Relaxed structures from a DFT study of these cases:
- N on O's site with added H near the interface of amorphous SiO2 on amorphous InGaZnO4 (model 2)
- N on O's site near the interface of amorphous SiO2 on amorphous InGaZnO4 (model 2)

They can include metastable forms and reference structures, such as a clean host or a free molecule. Learned potentials proposed many of the starting structures, and made any amorphous part.

A periodic cell (Ga20HIn20NO149Si35Zn20, charge +1, net moment 1 μB), relaxed in r2SCAN:
246
Lattice="11 0 0 0 11 0 0 0 26.7144" pbc="T T T"
In 8.408 5.797 0.095
In 10.992 9.034 0.06
Zn 9.028 1.164 0.234
O 6.992 1.464 0.168
O 3.523 9.057 0.151
O 7.247 3.966 0.548
Zn 10.735 3.518 0.606
O 6.712 6.916 0.747
O 6.793 9.489 0.909
Zn 5.891 0.177 0.965
O 9.742 10.547 0.994
Ga 2.541 10.522 1.097
Zn 2.665 7.569 1.239
O 9.727 7.806 1.29
Zn 2.358 2.551 1.719
O 3.954 6.245 1.701
O 4.226 0.054 1.786
O 9.554 2.418 1.805
O 1.439 9.178 1.814
O 1.025 4.082 2.012
O 9.079 5.333 2.108
O 1.619 0.85 2.156
In 8.485 9.229 2.259
Zn 10.564 0.721 2.442
Zn 10.704 6.558 2.35
In 7.895 3.444 2.583
In 5.723 6.658 2.591
O 3.503 3.318 3.002
O 1.476 6.836 2.956
In 2.826 5.245 3.184
O 6.602 2.01 3.362
Ga 4.556 10.262 3.449
O 7.462 7.645 3.464
O 8.931 10.811 3.542
Ga 1.614 8.594 3.634
O 6.752 5.072 3.656
O 3.52 8.759 3.718
In 0.045 3.596 3.77
Ga 8.489 5.992 3.842
O 6.352 10.188 3.765
Zn 4.82 2.397 4.016
Zn 1.913 0.822 4.238
O 0.161 1.634 4.264
Ga 7.358 0.667 4.412
O 9.146 4.073 4.413
O 4.437 6.256 4.428
O 10.051 6.754 4.449
O 3.848 0.629 4.473
O 0.905 10.008 4.625
Zn 10.084 0.093 5.144
O 1.521 4.636 5.084
Zn 6.873 8.685 5.113
Ga 5.734 5.149 5.337
Ga 3.704 7.715 5.448
O 8.62 1.334 5.646
O 4.575 3.639 5.617
O 1.776 7.773 5.562
O 5.014 9.01 5.974
Ga 2.759 3.609 6.11
In 0.243 6.318 6.115
O 8.288 9.562 6.123
O 6.156 0.966 6.218
O 6.657 6.745 6.162
O 2.369 1.79 6.295
In 9.021 3.236 6.403
O 7.045 4.24 6.42
In 4.281 0.08 6.484
Ga 1.078 9.462 6.466
O 10.961 10.947 6.938
O 3.952 6.671 7.035
Zn 6.116 2.695 7.224
O 9.561 5.29 7.15
Zn 7.826 0.379 7.267
Ga 7.747 5.798 7.343
O 2.673 9.898 7.258
Ga 0.881 1.458 7.396
O 10.859 2.98 7.435
Zn 5.543 7.745 7.481
O 10.871 8.314 7.494
Ga 9.06 8.848 7.585
O 2.756 4.104 7.879
O 8.011 2.264 8.119
O 1.044 6.098 8.224
Ga 2.942 5.931 8.343
O 8.285 7.391 8.413
O 4.419 0.618 8.564
Zn 0.002 4.481 8.639
Zn 3.315 2.491 8.826
O 8.345 10.127 8.792
O 5.379 3.074 8.971
O 1.652 1.399 9.08
O 7.176 5.271 9.089
O 5.397 8.699 9.067
In 3.541 9.719 9.144
Ga 0.641 7.791 9.268
O 2.559 7.777 9.563
Ga 8.563 2.692 9.789
O 4.106 5.724 9.814
Ga 5.624 4.651 9.884
Ga 8.728 6.163 9.85
Zn 9.801 10.607 10.009
O 0.412 9.529 10.101
O 9.935 1.528 10.181
O 9.458 4.372 10.176
In 7.036 8.957 10.264
In 5.249 1.348 10.388
O 10.405 6.976 10.415
Ga 0.681 2 10.487
O 3.66 2.652 10.817
O 1.028 3.824 10.809
O 3.482 10.628 11.026
O 7.312 2.147 11.078
Ga 3.693 7.103 11.091
O 7.902 7.14 11.198
O 6.069 10.621 11.288
O 8.699 9.77 11.528
Ga 2.738 3.957 11.612
O 5.859 4.761 11.726
In 1.571 10.142 11.71
O 5.305 7.86 11.84
Zn 10.533 4.551 11.891
O 0.874 1.103 12.07
O 2.928 5.735 12.23
In 9.648 8.01 12.232
O 2.735 8.323 12.254
In 7.59 0.414 12.429
Zn 6.84 3.382 12.615
In 6.669 6.416 12.746
In 4.428 9.672 12.69
O 10.812 6.21 13.005
Zn 1.567 7.108 13.18
O 0.308 8.975 13.296
O 2.593 3.435 13.382
O 6.15 1.846 13.473
O 8.046 4.657 13.508
O 10.318 3.381 13.571
O 8.236 7.487 13.831
O 2.366 10.538 13.773
O 8.87 0.657 13.919
In 1.015 2.052 13.87
H 10.592 5.988 13.948
O 5.572 10.486 14.172
In 3.464 5.067 14.255
O 5.261 6.227 14.376
Si 9.139 4.013 14.538
Si 1.099 9.848 14.472
Si 5.579 1 14.743
O 0.113 0.052 14.972
O 2.159 6.51 15.069
O 4.12 1.546 15.209
Si 9.48 10.919 15.178
Si 8.154 8.05 15.35
O 9.043 9.383 15.359
O 8.388 2.986 15.526
N 9.931 5.202 15.555
O 4.001 8.254 15.578
O 1.643 2.542 15.709
Si 5.279 7.263 15.662
O 6.573 8.196 15.682
O 1.418 8.918 15.743
O 6.559 1.165 16.035
Si 3.166 2.444 16.138
O 3.92 4 16.146
Si 2.51 7.778 16.053
O 9.125 0.678 16.548
Si 7.961 1.793 16.539
O 8.682 7.113 16.543
O 5.1 6.265 16.923
Si 9.456 5.82 17.116
Si 4.706 4.776 17.412
O 2.549 7.534 17.629
O 3.167 1.969 17.662
O 6.02 3.978 17.806
O 8.455 4.9 17.977
O 7.911 2.32 18.058
O 10.608 6.289 18.142
O 0.755 0.807 18.401
Si 7.45 3.779 18.553
O 3.695 4.826 18.64
Si 2.025 1.791 18.79
Si 2.608 7.942 19.201
O 1.409 3.211 19.252
O 9.877 9.797 19.256
O 3.025 9.479 19.453
Si 10.867 0.072 19.563
Si 10.887 6.595 19.729
O 1.173 7.56 19.813
O 2.906 1.105 19.964
O 3.698 7.055 19.974
Si 3.828 5.464 20.138
O 7.361 3.835 20.152
O 9.943 1.161 20.352
O 9.712 7.458 20.447
O 0.133 5.171 20.478
Si 2.579 10.626 20.525
Si 9.303 9.02 20.613
O 0.981 10.522 20.614
Si 1.269 4.018 20.653
O 5.279 5.246 20.734
O 2.664 4.774 21.007
O 7.712 9.077 20.97
Si 6.496 4.438 21.39
Si 9.406 0.62 21.797
O 1.002 2.901 21.79
O 9.842 10.011 21.837
O 7.784 0.566 21.896
O 3.208 10.509 21.976
Si 7.252 10.04 22.227
O 5.854 3.244 22.262
O 7.355 5.46 22.261
O 5.661 9.9 22.321
O 10.052 1.551 22.942
Si 4.408 10.621 23.03
Si 0.477 2.292 23.186
O 4.879 1.11 23.425
O 9.63 5.002 23.41
O 8.801 7.416 23.365
Si 8.264 5.886 23.527
Si 5.305 2.642 23.637
O 7.856 9.756 23.714
O 1.394 1.235 24.03
O 3.951 3.38 24.2
O 0.489 3.499 24.244
O 0.943 6.026 24.29
Si 8.871 8.676 24.384
O 3.881 9.912 24.371
Si 10.784 4.912 24.51
O 6.463 2.844 24.766
O 3.221 7.35 24.818
O 10.315 9.169 24.836
O 7.562 5.643 24.932
Si 2.056 6.385 25.407
Si 4 8.665 25.377
O 5.584 8.334 25.454
Si 1.21 1.276 25.656
Si 3.464 3.537 25.732
O 8.162 8.197 25.794
O 2.747 4.968 25.937
O 10.238 4.923 26.06
O 10.789 1.839 26.198
O 2.384 2.369 26.266
O 1.533 10.814 26.261
Si 6.373 2.925 26.387
Si 6.738 8.26 26.549
O 1.3 7.158 26.61
O 4.764 3.191 26.686

A periodic cell (Ga20HIn20NO149Si35Zn20), relaxed in r2SCAN:
246
Lattice="11 0 0 0 11 0 0 0 26.7144" pbc="T T T"
O 6.981 1.443 0.141
In 8.391 5.781 0.086
In 10.995 9.026 0.07
Zn 9.02 1.148 0.232
O 3.531 9.054 0.164
O 7.246 3.945 0.524
Zn 10.713 3.512 0.623
O 6.705 6.911 0.739
O 6.804 9.49 0.905
Zn 5.9 0.18 1.006
O 9.745 10.537 0.989
Ga 2.543 10.521 1.115
Zn 2.664 7.565 1.251
O 9.729 7.799 1.292
Zn 2.345 2.548 1.727
O 3.952 6.233 1.685
O 4.226 0.052 1.803
O 9.524 2.398 1.783
O 1.437 9.176 1.816
O 1.005 4.07 2.024
O 9.062 5.32 2.09
O 1.617 0.848 2.163
In 8.489 9.218 2.265
Zn 10.556 0.722 2.446
Zn 10.697 6.542 2.352
In 7.878 3.428 2.577
In 5.711 6.653 2.588
O 1.479 6.829 2.937
O 3.534 3.326 2.951
In 2.828 5.238 3.186
O 6.585 1.986 3.347
O 7.457 7.631 3.451
Ga 4.549 10.256 3.47
O 8.925 10.811 3.53
O 6.735 5.055 3.637
Ga 1.616 8.585 3.639
O 3.523 8.747 3.703
In 0.047 3.603 3.806
Ga 8.475 5.973 3.831
O 6.35 10.179 3.755
Zn 4.801 2.384 4.018
O 0.139 1.629 4.247
Zn 1.902 0.828 4.271
Ga 7.346 0.656 4.417
O 9.123 4.059 4.394
O 4.422 6.252 4.412
O 10.055 6.725 4.412
O 3.845 0.619 4.495
O 0.899 10.009 4.615
Zn 10.066 0.079 5.148
O 1.528 4.639 5.075
Zn 6.864 8.668 5.109
Ga 5.709 5.13 5.323
Ga 3.704 7.708 5.455
O 1.78 7.775 5.535
O 8.607 1.326 5.64
O 4.544 3.637 5.586
O 5.017 9.004 5.965
Ga 2.749 3.615 6.135
In 0.235 6.335 6.101
O 6.631 6.714 6.114
O 8.296 9.554 6.079
O 6.152 0.962 6.237
O 2.34 1.798 6.261
In 8.995 3.231 6.393
O 7.01 4.207 6.41
In 4.283 0.07 6.517
Ga 1.069 9.476 6.459
O 10.966 10.965 6.929
O 3.957 6.663 7.029
O 9.522 5.303 7.102
Zn 7.833 0.374 7.279
Zn 6.12 2.676 7.287
Ga 7.701 5.774 7.325
O 2.673 9.871 7.254
Ga 0.871 1.485 7.391
O 10.859 3.013 7.375
O 10.843 8.305 7.417
Zn 5.556 7.729 7.484
Ga 9.022 8.815 7.559
O 2.794 4.106 7.897
O 8.017 2.262 8.12
O 1.044 6.082 8.157
O 8.159 7.39 8.346
Ga 2.953 5.944 8.367
O 4.401 0.596 8.595
Zn 10.914 4.526 8.592
O 8.357 10.113 8.761
Zn 3.323 2.513 8.895
O 5.365 3.045 9.026
O 1.65 1.449 9.062
O 7.166 5.22 9.077
O 5.406 8.712 9.051
Ga 0.642 7.794 9.202
In 3.528 9.676 9.158
O 2.551 7.71 9.54
Ga 8.582 2.694 9.794
O 4.151 5.734 9.815
Ga 8.683 6.168 9.812
Ga 5.633 4.623 9.952
O 0.513 9.563 9.989
Zn 9.842 10.552 9.97
O 9.492 4.375 10.105
O 9.935 1.49 10.151
O 10.287 7.08 10.198
In 7.034 8.933 10.276
In 5.248 1.305 10.44
Ga 0.667 1.975 10.492
O 3.663 2.591 10.899
O 1.029 3.75 10.943
O 3.495 10.543 11.049
O 7.338 2.156 11.084
Ga 3.686 7.031 11.144
O 7.858 7.118 11.177
O 6.101 10.595 11.314
O 8.745 9.729 11.477
In 1.57 10.057 11.714
Ga 2.716 3.835 11.752
O 5.874 4.713 11.78
Zn 10.518 4.664 11.901
O 5.282 7.819 11.883
O 0.913 1.037 12.046
In 9.636 7.946 12.244
O 2.982 5.618 12.261
O 2.685 8.216 12.276
In 7.677 0.41 12.367
Zn 6.945 3.375 12.706
In 4.404 9.604 12.745
O 10.773 6.309 12.787
In 6.713 6.389 12.794
Zn 1.425 7.044 13.205
O 0.299 9.069 13.314
O 6.168 1.776 13.44
O 8.108 4.779 13.428
O 10.236 3.407 13.493
O 2.543 3.384 13.571
O 9.062 0.687 13.759
In 0.811 2.118 13.766
O 8.171 7.634 13.843
O 2.465 10.479 13.771
O 5.559 10.426 14.221
In 3.472 5.126 14.265
O 5.293 6.224 14.438
Si 1.16 9.869 14.468
Si 9.171 4.155 14.581
Si 5.636 0.946 14.735
O 0.204 0.112 14.986
Si 9.54 0.009 15.11
O 2.179 6.541 15.082
O 4.179 1.541 15.239
O 8.124 3.03 15.227
Si 8.21 8.114 15.395
O 8.962 9.548 15.382
O 4.043 8.26 15.625
O 1.628 2.33 15.745
Si 5.317 7.259 15.724
N 9.965 4.911 15.788
O 6.632 8.14 15.835
O 1.459 8.964 15.765
O 6.618 1.11 16.028
Si 2.533 7.801 16.059
Si 3.25 2.421 16.161
O 3.821 4.002 16.18
O 9.247 0.93 16.396
H 1.067 1.906 16.417
Si 7.975 1.939 16.395
O 8.935 7.276 16.534
O 5.051 6.248 16.968
Si 9.455 5.809 17.053
Si 4.644 4.776 17.453
O 2.546 7.542 17.638
O 3.142 1.976 17.683
O 5.912 3.905 17.825
O 8.006 2.521 17.899
O 8.205 5.195 17.971
O 10.558 6.196 18.219
O 0.783 0.882 18.426
Si 7.416 3.904 18.48
O 3.64 4.842 18.687
Si 2.072 1.826 18.888
Si 2.58 7.943 19.204
O 1.463 3.242 19.329
O 9.899 9.838 19.259
O 2.991 9.489 19.451
Si 10.867 0.122 19.575
Si 10.861 6.586 19.742
O 1.151 7.565 19.818
O 2.97 1.101 20.01
O 3.679 7.084 20.003
O 7.338 3.83 20.096
Si 3.825 5.497 20.174
O 9.933 1.203 20.359
O 9.718 7.489 20.481
Si 2.588 10.618 20.546
O 0.15 5.2 20.573
Si 9.315 9.047 20.608
O 0.987 10.598 20.631
Si 1.289 4.062 20.726
O 5.293 5.285 20.729
O 7.722 9.116 20.962
O 2.691 4.805 21.085
Si 6.508 4.439 21.349
Si 9.403 0.65 21.805
O 1.028 2.907 21.827
O 9.848 10.045 21.834
O 7.783 0.589 21.92
O 3.207 10.455 21.995
O 5.845 3.26 22.234
O 7.388 5.435 22.235
Si 7.263 10.054 22.235
O 5.673 9.903 22.339
O 10.051 1.575 22.953
Si 4.412 10.619 23.039
Si 0.483 2.297 23.213
O 4.857 1.125 23.383
O 9.643 4.994 23.418
O 8.8 7.406 23.361
Si 8.272 5.871 23.514
Si 5.298 2.653 23.609
O 7.875 9.754 23.715
O 1.391 1.226 24.041
O 3.947 3.386 24.186
O 0.502 3.502 24.272
O 0.949 6.029 24.292
Si 8.879 8.662 24.384
O 3.897 9.934 24.396
Si 10.792 4.915 24.524
O 6.459 2.83 24.739
O 3.224 7.364 24.815
O 10.324 9.147 24.838
O 7.558 5.627 24.913
Si 2.065 6.391 25.406
Si 4.007 8.672 25.39
O 5.589 8.336 25.453
Si 1.213 1.272 25.67
Si 3.464 3.536 25.722
O 8.163 8.182 25.79
O 2.758 4.973 25.927
O 10.239 4.928 26.069
O 10.789 1.832 26.203
O 2.384 2.372 26.263
O 1.544 10.812 26.269
Si 6.371 2.906 26.362
O 1.308 7.16 26.607
Si 6.742 8.259 26.55
O 4.767 3.182 26.664

A periodic cell (Ga20HIn20NO149Si35Zn20), relaxed in r2SCAN:
246
Lattice="11 0 0 0 11 0 0 0 26.7144" pbc="T T T"
O 6.99 1.462 0.144
In 8.412 5.804 0.095
In 10.995 9.029 0.053
Zn 9.027 1.152 0.219
O 3.526 9.047 0.155
O 7.246 3.964 0.535
Zn 10.724 3.511 0.602
O 6.716 6.923 0.746
O 6.787 9.495 0.904
Zn 5.897 0.192 0.977
O 9.741 10.536 0.983
Ga 2.544 10.516 1.095
Zn 2.665 7.557 1.234
O 9.727 7.791 1.272
Zn 2.355 2.54 1.702
O 3.955 6.228 1.679
O 4.229 0.049 1.786
O 9.54 2.401 1.784
O 1.436 9.173 1.806
O 1.018 4.066 2.008
O 1.621 0.842 2.149
O 9.08 5.319 2.09
In 8.484 9.212 2.247
Zn 10.707 6.547 2.337
Zn 10.56 0.71 2.432
In 7.884 3.425 2.564
In 5.715 6.652 2.581
O 3.53 3.31 2.949
O 1.484 6.825 2.935
In 2.827 5.225 3.167
O 6.595 1.977 3.336
Ga 4.556 10.247 3.448
O 7.463 7.629 3.451
O 8.93 10.79 3.529
O 6.741 5.055 3.628
Ga 1.626 8.584 3.625
O 3.531 8.737 3.692
In 0.043 3.583 3.773
Ga 8.484 5.972 3.82
O 6.352 10.165 3.757
Zn 4.81 2.371 3.997
Zn 1.907 0.812 4.244
O 0.146 1.615 4.238
Ga 7.35 0.643 4.404
O 9.129 4.052 4.378
O 4.424 6.24 4.408
O 10.059 6.736 4.401
O 3.847 0.609 4.474
O 0.911 9.998 4.613
Zn 10.074 0.074 5.138
O 1.535 4.617 5.052
Zn 6.874 8.668 5.111
Ga 5.716 5.124 5.309
Ga 3.712 7.697 5.445
O 1.789 7.771 5.534
O 8.605 1.309 5.63
O 4.56 3.618 5.577
O 5.01 8.998 5.963
Ga 2.755 3.584 6.105
In 0.256 6.323 6.064
O 6.638 6.724 6.107
O 8.284 9.558 6.117
O 6.145 0.952 6.22
O 2.357 1.764 6.272
In 8.99 3.211 6.368
O 7.024 4.213 6.392
In 4.271 0.067 6.499
Ga 1.079 9.461 6.458
O 10.961 10.941 6.921
O 9.537 5.29 7.049
O 3.964 6.653 7.029
Zn 6.114 2.676 7.236
Zn 7.817 0.357 7.278
O 10.866 2.984 7.314
Ga 7.727 5.786 7.292
O 2.67 9.872 7.271
Ga 0.869 1.455 7.393
Zn 5.557 7.725 7.474
O 10.863 8.306 7.455
Ga 9.049 8.844 7.59
O 2.8 4.074 7.866
O 8.011 2.238 8.108
O 1.069 6.071 8.117
Ga 2.956 5.902 8.342
O 8.239 7.375 8.345
Zn 10.911 4.51 8.489
O 4.407 0.602 8.579
O 8.334 10.1 8.808
Zn 3.307 2.47 8.855
O 5.386 3.064 8.976
O 7.118 5.282 9.036
O 5.407 8.696 9.044
O 1.622 1.423 9.076
Ga 0.641 7.767 9.214
In 3.546 9.686 9.164
O 2.539 7.736 9.574
Ga 8.577 2.652 9.79
O 4.093 5.704 9.832
Ga 8.66 6.143 9.785
Ga 5.617 4.638 9.909
O 9.47 4.345 9.997
O 0.355 9.453 10.123
Zn 9.759 10.567 10.074
O 9.953 1.49 10.15
O 10.395 6.828 10.213
In 6.992 8.904 10.325
In 5.3 1.356 10.381
Ga 0.67 2.021 10.512
O 3.678 2.598 10.83
O 1.104 3.822 10.809
O 3.43 10.556 11.043
O 7.335 2.103 11.088
Ga 3.675 7.07 11.15
O 7.922 7.102 11.19
O 6.025 10.599 11.281
Zn 10.802 5.114 11.413
O 8.659 9.716 11.577
Ga 2.798 3.92 11.65
O 5.898 4.716 11.734
In 1.525 10.092 11.728
O 5.317 7.837 11.838
O 0.879 1.098 12.075
O 2.97 5.686 12.265
In 9.632 7.96 12.334
O 2.716 8.274 12.336
In 7.509 0.333 12.501
Zn 6.953 3.368 12.66
In 4.393 9.635 12.724
O 10.815 6.323 12.827
In 6.733 6.354 12.793
Zn 1.478 7.063 13.275
O 0.293 9.073 13.318
O 2.69 3.391 13.418
O 8.15 4.687 13.427
O 6.158 1.843 13.492
H 9.66 2.24 13.615
O 8.98 0.758 13.799
O 10.198 3.061 13.79
O 2.376 10.595 13.801
In 1.173 1.987 13.899
O 8.176 7.553 13.88
O 5.636 10.485 14.134
In 3.482 5.073 14.296
O 5.287 6.238 14.401
Si 1.112 9.88 14.499
Si 9.138 4.145 14.674
Si 5.612 0.988 14.772
O 0.135 0.081 15.018
Si 9.494 0.033 15.142
O 2.204 6.513 15.114
O 4.156 1.502 15.264
O 8.903 9.557 15.288
O 8.079 3.095 15.402
Si 8.18 8.115 15.411
O 4.032 8.274 15.594
N 9.966 5.056 15.719
Si 5.303 7.267 15.694
O 1.45 8.932 15.747
O 1.701 2.486 15.753
O 6.597 8.181 15.793
O 6.585 1.109 16.071
Si 2.541 7.793 16.074
Si 3.216 2.424 16.189
O 3.942 3.983 16.172
O 9.173 0.894 16.45
Si 7.929 1.928 16.498
O 8.874 7.333 16.606
O 5.071 6.265 16.943
Si 9.479 5.865 17.053
Si 4.684 4.785 17.447
O 3.212 1.979 17.724
O 2.572 7.58 17.655
O 5.966 3.975 17.895
O 7.97 2.474 18.012
O 8.307 5.152 17.991
O 10.602 6.27 18.188
O 0.777 0.821 18.431
Si 7.463 3.914 18.54
O 3.645 4.867 18.653
Si 2.041 1.813 18.825
Si 2.598 7.962 19.23
O 1.418 3.229 19.279
O 9.883 9.822 19.27
O 3.015 9.501 19.489
Si 10.871 0.095 19.581
Si 10.877 6.603 19.733
O 1.166 7.578 19.837
O 2.902 1.126 20.018
O 3.687 7.08 20.016
O 7.4 3.883 20.156
Si 3.816 5.486 20.153
O 9.937 1.182 20.364
O 0.141 5.198 20.534
O 9.719 7.478 20.485
Si 9.305 9.033 20.616
Si 2.567 10.643 20.558
Si 1.271 4.043 20.673
O 5.277 5.257 20.723
O 0.97 10.549 20.654
O 2.674 4.782 21.043
O 7.709 9.097 20.968
Si 6.505 4.46 21.372
Si 9.396 0.638 21.802
O 1.001 2.912 21.802
O 7.773 0.585 21.908
O 9.825 10.029 21.851
O 3.193 10.508 22.013
O 5.864 3.257 22.243
Si 7.249 10.054 22.225
O 7.331 5.485 22.28
O 5.658 9.91 22.324
O 10.041 1.564 22.954
Si 4.411 10.633 23.04
Si 0.471 2.298 23.187
O 4.883 1.125 23.419
O 9.615 5.001 23.418
O 8.806 7.423 23.375
Si 8.257 5.897 23.531
Si 5.313 2.658 23.615
O 7.846 9.764 23.716
O 1.391 1.236 24.024
O 3.957 3.394 24.183
O 0.484 3.501 24.253
O 0.936 6.029 24.281
Si 8.87 8.69 24.381
O 3.902 9.934 24.396
Si 10.779 4.913 24.508
O 6.471 2.858 24.748
O 3.213 7.364 24.803
O 10.313 9.185 24.833
O 7.558 5.661 24.941
Si 2.055 6.389 25.392
Si 4.002 8.667 25.377
O 5.581 8.319 25.452
Si 1.214 1.274 25.649
Si 3.467 3.541 25.714
O 8.162 8.216 25.795
O 2.751 4.974 25.919
O 10.242 4.927 26.061
O 10.793 1.83 26.197
O 2.387 2.372 26.252
O 1.545 10.813 26.254
Si 6.375 2.927 26.367
Si 6.737 8.265 26.545
O 1.301 7.159 26.598
O 4.766 3.192 26.666

A periodic cell (Ga20HIn20NO149Si35Zn20), relaxed in r2SCAN:
246
Lattice="11 0 0 0 11 0 0 0 26.7144" pbc="T T T"
In 8.389 5.781 0.065
In -0.001 9.05 0.069
Zn 9.025 1.179 0.23
O 6.986 1.459 0.171
O 3.543 9.072 0.164
O 7.245 3.96 0.535
Zn 10.732 3.533 0.606
O 6.704 6.91 0.732
O 6.815 9.493 0.898
Zn 5.9 0.172 0.992
O 9.748 10.569 0.987
Ga 2.548 10.541 1.105
Zn 2.67 7.589 1.248
O 9.743 7.843 1.312
Zn 2.354 2.565 1.722
O 3.953 6.251 1.684
O 4.228 0.075 1.798
O 9.545 2.434 1.787
O 1.443 9.198 1.811
O 1.02 4.096 2.012
O 9.072 5.35 2.08
O 1.623 0.866 2.16
Zn 10.704 6.568 2.344
In 8.496 9.254 2.265
Zn 10.567 0.748 2.437
In 7.892 3.456 2.579
In 5.714 6.677 2.579
O 1.479 6.852 2.94
O 3.511 3.335 2.988
In 2.823 5.258 3.175
O 6.597 2.027 3.36
O 7.458 7.662 3.441
Ga 4.552 10.275 3.463
O 8.929 10.851 3.53
O 6.743 5.087 3.626
Ga 1.616 8.609 3.632
O 3.525 8.764 3.691
O 6.357 10.214 3.738
In 0.047 3.626 3.782
Ga 8.483 6.009 3.818
Zn 4.811 2.404 4.016
O 0.151 1.659 4.245
Zn 1.91 0.854 4.26
Ga 7.355 0.689 4.418
O 9.138 4.097 4.397
O 4.419 6.266 4.41
O 10.053 6.762 4.42
O 3.85 0.639 4.491
O 0.911 10.034 4.61
Zn 10.073 0.12 5.138
O 1.525 4.663 5.073
Zn 6.869 8.703 5.091
Ga 5.723 5.16 5.306
Ga 3.7 7.726 5.441
O 1.78 7.796 5.538
O 8.621 1.38 5.64
O 4.568 3.654 5.603
O 5.011 9.031 5.935
Ga 2.753 3.636 6.113
In 0.233 6.346 6.108
O 6.629 6.76 6.096
O 8.291 9.604 6.063
O 6.16 0.987 6.214
O 2.338 1.823 6.263
In 9.022 3.28 6.41
O 7.04 4.261 6.384
In 4.294 0.082 6.504
Ga 1.08 9.5 6.451
O 10.965 10.985 6.916
O 3.951 6.697 7.032
O 9.536 5.341 7.128
Zn 6.117 2.729 7.208
Zn 7.843 0.436 7.266
Ga 7.723 5.837 7.294
O 2.678 9.901 7.261
Ga 0.863 1.506 7.393
O 10.867 3.046 7.424
O 10.844 8.327 7.402
Zn 5.551 7.767 7.459
Ga 9.035 8.87 7.534
O 2.788 4.128 7.878
O 8.008 2.307 8.126
O 1.045 6.112 8.188
O 8.164 7.455 8.329
Ga 2.948 5.955 8.351
O 4.402 0.665 8.57
Zn 10.976 4.521 8.697
O 8.358 10.17 8.739
Zn 3.309 2.506 8.832
O 5.399 3.128 8.953
O 7.151 5.298 9.036
O 5.391 8.792 8.993
O 1.651 1.426 9.058
Ga 0.602 7.824 9.189
In 3.523 9.758 9.173
O 2.514 7.784 9.565
Ga 8.584 2.728 9.802
O 4.11 5.774 9.834
Ga 8.657 6.199 9.804
Ga 5.622 4.696 9.89
O 0.423 9.581 9.964
Zn 9.783 10.61 10.017
O 9.941 1.531 10.126
O 9.451 4.411 10.165
O 10.252 7.108 10.205
In 7.037 9.044 10.175
In 5.336 1.442 10.348
Ga 0.679 1.977 10.49
O 3.705 2.672 10.796
O 1.026 3.798 10.8
O 7.356 2.204 11.12
Ga 3.52 7.117 11.127
O 7.778 7.189 11.134
O 3.381 10.57 11.065
O 6.053 10.688 11.195
O 8.672 9.742 11.502
Ga 2.723 3.911 11.627
O 5.987 4.788 11.723
In 1.456 10.051 11.692
O 5.113 7.989 11.79
O 0.873 1.043 12.039
Zn 10.572 4.563 11.974
O 2.932 5.671 12.247
In 9.598 7.934 12.207
O 2.574 8.254 12.349
In 7.515 0.38 12.459
In 6.41 6.615 12.617
Zn 6.986 3.458 12.684
O 10.709 6.271 12.782
In 4.247 9.714 12.782
Zn 1.376 6.976 13.247
O 0.215 9.06 13.26
O 2.659 3.337 13.378
O 6.19 1.948 13.512
O 10.464 3.273 13.572
O 8.32 4.584 13.694
H 8.393 5.57 13.764
O 8.127 7.228 13.82
O 2.33 10.548 13.81
O 8.84 0.506 13.907
In 1.087 1.942 13.87
O 5.63 10.552 14.054
In 3.416 5.003 14.282
O 5.217 6.202 14.342
Si 1.048 9.82 14.467
Si 5.621 1.038 14.736
Si 9.513 3.902 14.784
O 0.07 10.993 15.035
O 2.167 6.451 15.089
O 4.137 1.475 15.216
O 9.052 9.193 15.219
Si 9.435 10.761 15.167
Si 8.149 7.867 15.348
O 8.537 2.771 15.45
Si 5.263 7.228 15.641
O 6.566 8.146 15.642
O 3.991 8.234 15.564
O 1.683 2.43 15.719
O 1.388 8.843 15.693
N 10.2 4.911 15.843
Si 2.497 7.735 16.041
O 6.557 1.165 16.05
O 3.951 3.932 16.145
Si 3.197 2.377 16.154
Si 8.015 1.7 16.53
O 9.015 0.429 16.57
O 8.651 6.978 16.556
O 5.088 6.218 16.889
Si 9.547 5.705 17.113
Si 4.754 4.718 17.394
O 2.543 7.544 17.624
O 3.204 1.934 17.69
O 6.084 3.94 17.764
O 7.988 2.283 18.031
O 8.502 4.902 18.105
O 10.585 6.369 18.201
O 0.767 0.807 18.424
Si 7.511 3.739 18.541
O 3.758 4.774 18.636
Si 2.045 1.787 18.806
Si 2.62 7.935 19.196
O 1.44 3.211 19.264
O 9.882 9.803 19.297
O 3.039 9.474 19.455
Si 10.877 0.076 19.584
Si 10.9 6.615 19.756
O 3.738 7.043 19.925
O 1.21 7.56 19.859
O 2.911 1.097 19.994
O 7.328 3.718 20.145
Si 3.872 5.455 20.113
O 9.961 1.171 20.378
O 0.164 5.183 20.506
O 9.764 7.479 20.548
Si 2.586 10.61 20.53
O 0.99 10.512 20.632
Si 1.3 4.036 20.653
O 5.319 5.26 20.727
Si 9.329 9.03 20.66
O 2.706 4.781 20.996
O 7.734 9.092 21.009
Si 6.514 4.403 21.363
Si 9.423 0.642 21.823
O 1.039 2.921 21.802
O 7.801 0.584 21.943
O 9.855 10.035 21.883
O 3.216 10.473 21.983
O 7.409 5.413 22.22
O 5.835 3.254 22.269
Si 7.271 10.055 22.261
O 5.68 9.918 22.354
O 10.069 1.587 22.958
Si 4.407 10.624 23.038
Si 0.504 2.315 23.19
O 4.842 1.125 23.421
O 9.663 5.004 23.404
O 8.796 7.406 23.363
Si 8.281 5.865 23.499
Si 5.288 2.65 23.637
O 7.867 9.753 23.749
O 1.408 1.246 24.034
O 3.943 3.399 24.209
O 0.527 3.518 24.258
O 0.961 6.046 24.295
Si 8.883 8.657 24.389
O 3.884 9.926 24.387
Si 10.808 4.925 24.51
O 6.449 2.827 24.767
O 3.24 7.359 24.835
O 10.327 9.145 24.843
O 7.561 5.609 24.896
Si 2.068 6.4 25.419
Si 4.015 8.678 25.389
O 5.6 8.352 25.45
Si 1.214 1.288 25.659
Si 3.461 3.549 25.742
O 8.177 8.157 25.798
O 2.749 4.981 25.952
O 10.246 4.94 26.055
O 10.791 1.851 26.195
O 2.383 2.381 26.275
O 1.541 10.827 26.265
Si 6.365 2.916 26.385
Si 6.752 8.26 26.547
O 1.308 7.176 26.615
O 4.761 3.196 26.692
